Relaxed structures from a DFT study of V6O13 (C2/m)

They can include metastable forms and reference structures, such as a clean host or a free molecule. Learned potentials proposed many of the starting structures, and made any amorphous part.

A crystal (V6O13, net moment 3.9 μB), relaxed in rev-vdW-DF2:
{"group": "C2/m", "cell": {"a": 11.887, "b": 3.67, "c": 10.141, "beta": 100.74}, "sites": [["O", "2b", 0, 0.5, 0], ["O", "4i", 0.0643, 0.5, 0.4084], ["O", "4i", 0.1138, 0.5, 0.8042], ["O", "4i", 0.1207, 0, 0.614], ["O", "4i", 0.1763, 0.5, 0.1973], ["O", "4i", 0.1801, 0, 0.0008], ["O", "4i", 0.2461, 0, 0.4047], ["V", "4i", 0.0886, 0.5, 0.6366], ["V", "4i", 0.1468, 0.5, 0.9966], ["V", "4i", 0.2094, 0.5, 0.3621]]}

A crystal (V6O13, net moment 3.8 μB), relaxed in rev-vdW-DF2:
{"group": "Fmmm", "cell": {"a": 3.693, "b": 11.834, "c": 19.774}, "sites": [["O", "4a", 0, 0, 0], ["O", "8h", 0, 0.1769, 0.5], ["O", "8i", 0, 0, 0.1965], ["O", "16m", 0, 0.1528, 0.0988], ["O", "16m", 0, 0.1751, 0.2981], ["V", "8h", 0, 0.1488, 0], ["V", "16m", 0, 0.1475, 0.1824]]}
